Relaxed surfaces of Sc3Rh2Hg3 (P-62m)

Miller indices refer to the conventional cell with roughly a = 7.3 Å, c = 3.3 Å. A slab's termination, or an adsorbate's site, needn't be the most stable one. Unless it was free, the lattice is the bulk crystal's, which may come from another functional.

A (11-21) slab (9 Hg, 6 Rh and 9 Sc atoms), relaxed in RPBE with the first 14 atoms held:
24
Lattice="8.222 0 0 -2.1021 7.9487 0 0 0 21.2008" pbc="T T F"
Sc 5.329 0.899 6.545
Rh 5.614 3.518 6.465
Sc -0.493 5.382 6.545
Rh 1.966 6.327 6.465
Hg 2.271 0.548 6.563
Hg -0.051 2.336 6.563
Hg 4.741 6.158 7.017
Sc 2.861 3.716 7.087
Rh 4.111 1.78 8.688
Rh 0.67 4.429 8.688
Sc 6.236 3.584 8.881
Sc 1.871 6.945 8.881
Hg 6.747 0.583 9.271
Hg -1.161 6.672 9.271
Sc 1.431 1.858 9.445
Hg 3.271 4.248 10.119
Rh 2.689 0.041 11.119
Rh -0.648 2.61 11.119
Sc 4.873 1.815 11.286
Sc 0.509 5.175 11.286
Sc 0.123 0.16 11.868
Hg 5.795 4.922 11.953
Hg 3.277 6.861 11.953
Hg 1.949 2.532 12.496

A (11-21) slab with O added as an adsorbate (9 Hg, 1 O, 6 Rh and 9 Sc atoms), relaxed in RPBE with the first 10 atoms held:
25
Lattice="8.222 0 0 -2.1021 7.9487 0 0 0 21.2008" pbc="T T F"
Hg 1.965 2.553 6.184
Hg 5.787 4.919 6.744
Hg 3.276 6.852 6.744
Sc 0.122 0.158 6.812
Sc 4.854 1.818 7.419
Sc 0.516 5.157 7.419
Rh 2.686 0.032 7.552
Rh -0.656 2.605 7.552
Hg 3.306 4.294 8.688
Sc 1.455 1.89 9.153
Hg -1.23 6.63 9.387
Hg 6.741 0.551 9.481
Rh 4.143 1.796 9.843
Sc 1.909 6.963 9.801
Sc 6.251 3.627 9.874
Rh 0.707 4.467 9.911
Hg 4.741 6.292 11.736
Sc 2.978 3.662 11.77
Hg 2.034 0.388 11.975
Hg -0.104 2.303 12.026
Sc -0.417 5.356 12.133
Rh 2.002 6.435 12.203
Rh 5.827 3.803 12.335
Sc 4.996 1.169 12.36
O 3.816 2.511 13.094

A (11-21) slab with O added as an adsorbate (9 Hg, 1 O, 6 Rh and 9 Sc atoms), relaxed in RPBE with the first 14 atoms held:
25
Lattice="8.222 0 0 -2.1021 7.9487 0 0 0 21.2008" pbc="T T F"
Sc 5.329 0.899 6.545
Rh 5.614 3.518 6.465
Sc -0.493 5.382 6.545
Rh 1.966 6.327 6.465
Hg 2.271 0.548 6.563
Hg -0.051 2.336 6.563
Hg 4.741 6.158 7.017
Sc 2.861 3.716 7.087
Rh 4.111 1.78 8.688
Rh 0.67 4.429 8.688
Sc 6.236 3.584 8.881
Sc 1.871 6.945 8.881
Hg 6.747 0.583 9.271
Hg -1.161 6.672 9.271
Sc 1.395 1.861 9.416
Hg 3.236 4.275 10.053
Rh 2.933 0.234 10.992
Rh -0.643 2.645 11.108
Sc 4.955 1.833 11.331
Sc 0.416 5.304 11.455
Hg 3.459 6.855 11.895
Sc 0.269 0.023 11.952
Hg 5.655 4.734 11.964
Hg 1.918 2.677 12.438
O -0.263 6.899 12.43
